Relaxed surfaces of Cu2BeSiTe4 (I-4)

Miller indices refer to the conventional cell with roughly a = 5.9 Å, c = 11.6 Å. A slab's termination, or an adsorbate's site, needn't be the most stable one. Unless it was free, the lattice is the bulk crystal's, which may come from another functional.

A (110) slab (6 Be, 12 Cu, 6 Si and 24 Te atoms), relaxed in r2SCAN:
48
Lattice="8.3327 0 0 0 11.5382 0 0 0 26.777" pbc="T T F"
Te 2.04 10.142 6.937
Te 6.385 10.019 7.193
Cu 4.178 11.111 7.733
Be 0.126 11.096 7.789
Si 2.099 3.151 8.973
Te 4.147 7.153 9.065
Cu 2.067 8.735 9.065
Te 0.049 1.509 9.154
Te 8.313 7.133 9.219
Te 4.101 1.487 9.35
Si 6.211 8.578 9.265
Cu 6.265 2.657 9.742
Be 4.165 0.004 11.309
Cu 8.321 0.05 11.269
Te 2.009 4.398 11.284
Be 0.057 5.883 11.289
Cu 4.082 5.896 11.256
Te 2.129 10.161 11.265
Te 6.193 10.171 11.311
Te 6.279 4.543 11.377
Te 4.17 1.451 13.32
Te 8.321 1.457 13.406
Cu 2.091 2.935 13.388
Si 6.248 2.964 13.397
Te 0.012 7.226 13.371
Si 2.085 8.734 13.38
Cu 6.242 8.704 13.389
Te 4.163 7.22 13.457
Te 2.053 10.313 15.4
Cu 4.251 0.127 15.521
Be 8.276 0.114 15.488
Te 2.14 4.402 15.466
Te 6.204 4.392 15.512
Cu 0.012 5.819 15.508
Be 4.168 5.773 15.468
Te 6.324 10.167 15.493
Cu 2.068 8.426 17.035
Te 4.232 7.256 17.427
Si 2.122 2.809 17.512
Te 0.02 1.364 17.558
Te 8.283 7.278 17.623
Te 4.186 1.383 17.712
Cu 6.266 2.966 17.712
Si 6.234 8.921 17.804
Cu 4.154 5.341 19.044
Be 8.207 5.327 18.988
Te 1.948 4.25 19.584
Te 6.293 4.373 19.84
